Relaxed structures: amorphous SiO2/HfO2 with an oxide layer of 50% Ba and 50% Mo

Each slab has the added oxide between SiO2 below and HfO2 above. Learned potentials melted, quenched and relaxed it. DFT then relaxed only its middle, for up to 12 steps.

A slab (Ba4Hf24Mo4O112Si24), relaxed in r2SCAN:
168
Lattice="10.5 0 0 0 10.5 0 0 0 30" pbc="T T F"
O 8.124 0.929 5.215
O 9.106 3.44 5.415
O 7.974 6.078 5.359
O 7.489 8.835 5.432
O 5.513 0.102 5.528
O 0.269 1.223 5.487
Si 9.298 1.867 5.853
Si 7.098 10.354 5.877
O 2.879 0.58 6.027
O 4.642 2.486 6.12
Si 8.251 4.642 6.137
Si 7.268 7.373 6.112
O 5.643 7.14 6.152
O 6.774 4.021 6.337
O 1.047 9.253 6.292
Si 1.318 0.357 6.407
Si 4.408 0.924 6.411
O 4.247 4.987 6.374
O 2.831 7.26 6.471
Si 5.257 3.793 6.806
Si 4.265 6.544 6.794
Si 1.547 7.996 7.198
O 7.22 0.104 7.488
O 9.171 1.807 7.473
O 9.016 5.047 7.527
O 0.276 7.023 7.48
O 8.074 7.434 7.546
O 1.049 0.831 7.944
O 4.71 0.629 8.001
Si 9.333 6.546 8.1
O 5.75 8.758 8.305
O 5.366 3.629 8.419
O 4.401 6.579 8.416
Si 6.03 10.327 8.542
Si 10.263 1.562 8.625
O 2.059 8.61 8.605
O 2.837 3.448 8.978
O 0.171 3.013 9.175
Si 5.208 7.635 9.339
Si 4.32 3.664 9.72
O 9.115 6.394 9.698
O 9.419 0.771 9.752
O 8.449 8.809 9.829
O 6.731 0.269 9.962
Si 1.552 3.304 9.959
O 6.488 7.004 10.104
Si 2.531 8.467 10.178
O 4.171 8.45 10.28
Si 8.285 10.292 10.374
Si 8.046 7.37 10.467
O 3.97 5.073 10.552
O 2.076 7.015 10.657
O 4.984 2.684 10.777
O 1.338 4.66 10.776
Ba 7.592 3.159 10.887
O 1.731 2.114 11.033
Si 2.578 5.612 11.221
O 1.939 9.535 11.233
O 8.434 10.345 11.946
O 8.266 7.386 12.033
O 9.997 1.889 12.444
O 7.229 5.013 12.414
Si 1.106 2.035 12.546
O 2.68 5.654 12.825
Si 2.105 9.693 12.904
Si 8.814 0.932 13.134
Ba 4.853 1.222 13.054
O 1.907 0.808 13.194
O 7.48 1.807 13.278
O 1.495 3.348 13.371
O 3.584 9.354 13.376
Mo 7.994 6.157 13.505
O 0.922 8.957 13.714
Si 2.378 4.539 13.995
O 9.434 5.38 14.015
O 9.377 0.194 14.421
O 3.862 4.021 14.403
O 8.682 7.989 14.43
O 6.783 6.286 14.799
O 1.64 5.303 15.186
Mo 10.051 8.779 15.152
Ba 3.409 7.606 15.437
O 4.838 1.903 15.578
O 0.44 7.416 15.806
Si 4.372 3.454 15.891
O 10.211 3.546 16.139
Ba 7.737 1.164 16.397
O 5.592 4.374 16.421
Mo 0.023 5.196 16.364
O 8.874 5.835 16.597
O 9.463 9.414 16.689
O 2.578 9.623 16.693
O 3.033 3.301 16.77
O 5.625 10.086 16.779
Hf 6.773 6.051 16.937
Hf 3.92 0.6 17.042
O 5.368 7.369 17.186
O 0.767 5.326 17.97
O 7.701 7.535 18.345
O 2.503 1.11 18.465
Hf 5.959 8.919 18.538
O 4.646 2.161 18.563
O 7.213 2.476 18.613
O 7.005 4.988 18.631
O 7.611 10.195 18.599
Hf 2.046 9.283 18.728
Hf 2.478 3.305 18.783
O 4.145 9.873 18.769
O 0.259 10.381 18.844
O 0.614 2.95 18.924
O 4.265 4.615 18.906
O 0.551 7.824 18.857
Hf 9.3 8.925 19.026
Mo 5.865 3.482 19.287
O 3.039 7.548 19.259
Hf 0.342 6.106 20.104
O 5.757 7.404 20.057
Hf 3.967 0.876 20.233
Hf 0.563 1.409 20.171
Hf 4.052 6.216 20.179
Hf 7.555 6.292 20.193
Hf 7.631 1.016 20.254
O 9.21 7.441 20.438
O 9.235 2.06 20.498
O 9.26 4.99 20.547
O 2.171 5.14 20.508
O 2.561 2.359 20.587
O 2.3 10.14 20.639
O 5.809 10.261 20.588
O 5.845 2.405 20.731
O 5.887 4.887 20.719
O 9.025 10.008 20.706
O 0.513 0.821 22.305
O 4.013 0.828 22.302
O 7.513 0.828 22.304
O 0.517 6.071 22.309
O 4.014 6.079 22.306
O 7.513 6.081 22.309
O 0.515 3.545 22.499
O 4.014 3.553 22.502
O 7.517 3.554 22.497
O 0.514 8.795 22.49
O 4.015 8.802 22.504
O 7.513 8.802 22.502
Hf 2.264 4.667 22.792
Hf 5.765 4.671 22.787
Hf 9.267 4.669 22.791
Hf 2.263 9.915 22.783
Hf 5.763 9.919 22.789
Hf 9.264 9.918 22.785
Hf 0.513 2.078 23.89
Hf 4.013 2.08 23.888
Hf 7.514 2.084 23.886
Hf 0.514 7.332 23.888
Hf 4.013 7.33 23.893
Hf 7.513 7.334 23.893
O 2.262 0.785 24.255
O 5.761 0.79 24.258
O 9.263 0.788 24.257
O 2.262 3.227 24.32
O 5.766 3.231 24.312
O 9.264 3.23 24.317
O 2.266 6.038 24.263
O 5.762 6.04 24.261
O 9.264 6.04 24.262
O 2.259 8.48 24.314
O 5.764 8.482 24.321
O 9.267 8.482 24.313

A slab (Ba4Hf24Mo4O112Si24), relaxed in r2SCAN:
168
Lattice="10.5 0 0 0 10.5 0 0 0 30" pbc="T T F"
O 7.371 4.934 5.187
O 4.651 5.591 5.159
O 1.428 1.684 5.434
O 9.384 2.866 5.429
O 2.756 3.813 5.395
O 6.246 7.569 5.374
O 9.777 0.232 5.698
Si 6.162 5.963 5.676
O 4.251 1.66 5.861
Si 10.389 1.69 6.003
O 6.855 2.518 6.039
Si 8.045 3.649 6.015
Si 3.29 5.213 5.978
O 2.093 6.323 5.99
O 6.211 10.37 6
Si 2.782 2.344 6.083
O 8.3 8.687 6.147
O 0.492 8.458 6.337
Si 6.706 8.83 6.32
Si 5.757 1.38 6.474
Si 9.676 9.382 6.582
Si 1.117 7.121 7.028
O 6.214 5.723 7.281
O 8.59 4.231 7.455
O 3.717 4.89 7.508
O 10.267 6.33 7.514
O 10.495 1.789 7.634
O 2.528 2.356 7.702
O 6.161 8.542 7.816
O 5.701 1.542 8.087
O 9.468 9.701 8.153
O 0.676 4.146 8.319
Si 9.78 4.975 8.28
Si 5.046 5.304 8.313
O 2.06 7.514 8.3
Si 1.121 2.605 8.476
O 5.245 3.953 9.215
O 4.916 6.626 9.278
Si 5.758 8.07 9.271
O 2.428 9.827 9.319
Si 5.288 2.322 9.442
Si 1.932 8.299 9.69
O 3.972 1.439 9.837
O 9.288 5.344 9.766
O 4.921 9.305 9.875
O 1.081 2.351 10.12
Si 3.709 10.365 10.1
O 0.388 8.431 10.18
O 6.962 7.668 10.278
O 6.152 2.256 10.823
O 2.716 7.59 10.879
Si 9.532 5.333 11.35
O 6.941 10.225 11.457
Si 0.577 2.628 11.637
O 9.913 3.789 11.745
Si 7.629 7.528 11.735
Si 0.025 8.064 11.68
O 3.366 10.257 11.67
O 0.145 6.414 11.896
O 8.961 8.402 11.897
O 8.118 5.94 11.966
Ba 4.31 6.335 12.082
O 0.216 1.211 12.387
Si 5.771 2.608 12.383
O 1.759 3.275 12.617
O 5.822 4.145 12.734
O 4.272 1.998 12.775
O 0.767 9.035 12.782
O 6.578 7.953 12.891
Si 3.735 0.498 13.019
Mo 6.714 10.194 13.102
O 6.726 1.584 13.289
Si 0.811 0.045 13.381
O 4.919 10.116 13.73
O 2.331 0.493 13.833
O 8.219 10.001 14.154
Mo 2.036 3.703 14.421
Ba 7.202 5.378 14.546
O 3.649 4.207 14.667
O 1.168 5.152 14.749
O 0.139 0.001 14.866
O 9.152 3.712 15.031
O 9.008 7.821 15.562
O 1.711 2.529 15.779
Mo 8.939 9.54 15.824
O 5.563 6.381 16.005
Hf 1.131 0.706 16.698
O 9.507 1.56 16.67
Mo 9.065 3.291 16.715
Ba 0.881 7.033 16.747
O 7.601 9.833 16.86
O 2.792 10.236 16.915
O 7.368 3.911 17.048
O 10.395 9.537 17.097
O 10.433 4.316 17.317
Si 5.144 6.958 17.387
O 3.53 7.31 17.456
Ba 3.391 4.281 17.832
O 5.643 8.403 17.967
Hf 3.645 9.201 18.416
O 0.989 0.842 18.696
O 5.475 5.892 18.659
O 8.789 3.069 18.939
O 1.353 5.923 18.949
O 8.719 8.316 18.922
O 5.152 0.108 19.001
O 1.666 8.671 18.984
O 8.62 0.326 19.099
O 5.188 3.097 19.1
O 8.67 5.563 19.121
Hf 7.008 9.559 19.15
Hf 6.996 4.218 19.245
Hf 10.319 9.573 19.329
O 1.811 3.319 19.422
Hf 10.491 4.373 19.497
O 3.725 8.195 20.255
Hf 5.253 1.58 20.426
Hf 1.501 1.721 20.507
Hf 8.672 1.73 20.542
Hf 8.657 6.986 20.499
Hf 1.767 7.112 20.471
O 6.778 8.087 20.529
Hf 5.126 6.786 20.592
O 7.001 2.85 20.748
O 10.426 8.119 20.756
O 6.878 0.32 20.936
O 3.353 0.914 20.874
O 10.329 2.895 20.926
O 6.831 5.533 20.949
O 10.425 0.332 20.994
O 3.402 5.737 20.99
O 10.405 5.654 21.053
O 5.138 1.559 22.648
O 8.646 1.562 22.646
O 5.141 6.81 22.65
O 8.644 6.813 22.648
O 1.643 1.561 22.654
O 1.643 6.809 22.65
O 1.641 4.287 22.844
O 5.138 4.288 22.839
O 8.64 4.29 22.84
O 1.644 9.536 22.842
O 5.139 9.538 22.846
O 8.643 9.542 22.842
Hf 3.391 0.156 23.139
Hf 6.891 0.155 23.133
Hf 10.394 0.158 23.135
Hf 3.39 5.408 23.135
Hf 6.89 5.407 23.133
Hf 10.39 5.407 23.133
Hf 1.641 2.823 24.235
Hf 5.139 2.822 24.229
Hf 8.641 2.821 24.228
Hf 1.641 8.072 24.233
Hf 5.141 8.071 24.234
Hf 8.642 8.074 24.23
O 3.392 1.533 24.608
O 6.892 1.532 24.599
O 10.391 1.532 24.605
O 3.391 6.782 24.605
O 6.892 6.783 24.602
O 10.392 6.784 24.602
O 3.391 3.974 24.661
O 6.888 3.972 24.655
O 10.389 3.973 24.659
O 3.39 9.223 24.666
O 6.891 9.223 24.659
O 10.392 9.225 24.66

A slab (Ba4Hf24Mo4O112Si24), relaxed in r2SCAN:
168
Lattice="10.5 0 0 0 10.5 0 0 0 30" pbc="T T F"
O 0.847 8.879 5.014
O 0.932 1.259 5.229
O 0.265 6.257 5.341
O 2.784 7.264 5.356
Si 1.23 7.497 5.784
O 1.045 3.868 5.934
Si 0.783 10.255 5.865
O 8.918 4.305 6.003
O 5.348 8.243 5.966
O 4.71 5.647 6.094
Si 10.377 4.962 6.247
Si 4.135 7.156 6.213
Si 1.398 2.364 6.358
O 9.794 10.191 6.461
O 8.168 1.87 6.584
O 2.973 2.084 6.66
O 4.761 0.127 6.75
O 6.418 3.913 6.781
O 2.071 10.156 6.883
Si 7.937 3.423 6.958
Si 5.804 9.42 7.034
O 7.31 9.97 6.966
Si 8.584 0.428 7.208
Si 3.33 0.616 7.29
Si 5.347 4.935 7.409
O 1.03 7.616 7.413
O 0.608 2.029 7.739
O 10.328 5.417 7.81
O 3.703 7.353 7.772
O 4.253 4.157 8.319
O 5.888 6.121 8.432
O 8.192 3.64 8.531
O 5.713 8.797 8.538
Si 0.256 6.779 8.578
O 9.165 0.664 8.73
Si 4.938 7.411 8.828
O 3.46 0.611 8.897
Si 0.019 1.564 9.189
O 9.308 7.161 9.358
O 5.912 3.061 9.839
O 1.296 6.67 9.756
Si 4.403 3.661 9.864
Si 7.339 3.81 9.911
O 1.206 0.748 10.066
O 10.379 2.831 10.212
Si 2.821 1.069 10.261
O 7.363 5.396 10.254
O 4.391 7.392 10.331
O 3.251 2.632 10.401
Si 8.614 6.378 10.619
O 4.426 4.815 10.982
O 8.075 3.109 11.159
O 9.667 5.257 11.291
O 3.508 0.1 11.381
Si 9.589 3.629 11.4
Ba 1.729 8.237 11.455
Si 4.45 6.328 11.565
O 8.05 7.525 11.627
O 5.903 9.206 12.005
O 5.794 6.563 12.436
Si 4.774 10.299 12.448
O 3.204 6.494 12.519
Si 6.766 7.892 12.622
O 5.41 1.274 12.747
O 9.936 3.15 12.923
O 7.846 1.519 13.642
O 0.219 8.591 13.564
O 3.989 9.747 13.741
O 10.427 0.851 13.905
Si 9.324 2.055 13.958
Si 6.27 1.797 14.052
O 7.144 8.083 14.14
Ba 3.687 4.723 14.254
O 6.008 3.324 14.46
O 1.389 6.519 14.652
Mo 0.353 9.777 14.79
O 5.844 0.766 15.273
O 3.17 2.073 15.287
O 9.602 5.244 15.27
O 9.247 2.531 15.509
O 1.964 9.857 15.54
Hf 3.938 0.038 15.579
Mo 0.572 5.806 15.965
O 9.717 9.426 16.023
O 1.739 4.375 16.301
Ba 7.203 4.671 16.346
Ba 7.183 9.13 16.379
O 0.964 2.008 16.875
Mo 2.738 2.735 16.931
O 2.809 7.019 16.878
Si 9.862 2.285 17.006
O 4.516 9.23 16.953
O 4.186 3.884 17.114
O 5.577 6.885 17.221
O 10.442 7.01 17.195
O 3.66 1.065 17.439
O 9.19 1.012 17.743
O 9.486 3.708 17.705
Mo 4.073 7.445 17.926
O 2.687 2.819 18.815
O 6.287 4.983 18.901
Hf 4.584 0.177 19.032
O 6.267 9.585 18.952
O 0.875 9.227 19.143
O 5.576 2.123 19.208
O 3.769 6.008 19.216
Hf 10.289 7.432 19.212
O 3.614 8.806 19.248
Hf 4.527 4.002 19.274
O 0.948 5.639 19.276
Hf 9.938 0.24 19.477
O 0.26 2.186 19.531
O 8.834 8.864 19.511
Hf 9.973 4.177 19.61
O 8.849 5.993 19.616
O 3.103 0.547 20.401
O 8.279 0.664 20.549
O 8.26 3.638 20.543
Hf 7.136 5.502 20.578
Hf 7.176 9.282 20.64
Hf 1.9 2.219 20.715
Hf 6.879 2.131 20.765
O 3.181 3.929 20.844
Hf 2.145 9.155 20.791
Hf 2.224 5.747 20.887
O 6.503 7.395 21.035
O 5.792 0.348 21.141
O 5.777 3.934 21.145
O 0.532 7.469 21.107
O 0.694 0.355 21.182
O 0.696 3.984 21.228
O 2.989 7.466 21.305
O 4.111 2.179 22.769
O 9.358 2.177 22.766
O 4.106 5.67 22.771
O 9.355 5.67 22.773
O 4.109 9.169 22.773
O 9.357 9.167 22.771
O 1.383 2.173 22.966
O 6.634 2.172 22.961
O 1.381 5.672 22.975
O 6.632 5.671 22.968
O 1.383 9.17 22.969
O 6.633 9.171 22.966
Hf 0.271 0.422 23.253
Hf 5.521 0.422 23.255
Hf 0.268 3.921 23.258
Hf 5.517 3.921 23.254
Hf 0.268 7.421 23.261
Hf 5.518 7.419 23.255
Hf 8.105 2.172 24.35
Hf 2.855 2.172 24.353
Hf 2.854 5.67 24.358
Hf 8.103 5.67 24.356
Hf 2.854 9.17 24.356
Hf 8.103 9.17 24.354
O 4.149 0.424 24.725
O 9.397 0.424 24.72
O 4.146 3.921 24.728
O 9.397 3.92 24.73
O 4.146 7.42 24.726
O 9.395 7.421 24.731
O 1.708 0.422 24.779
O 6.958 0.423 24.779
O 1.706 3.92 24.785
O 6.956 3.92 24.779
O 1.705 7.423 24.789
O 6.955 7.422 24.782
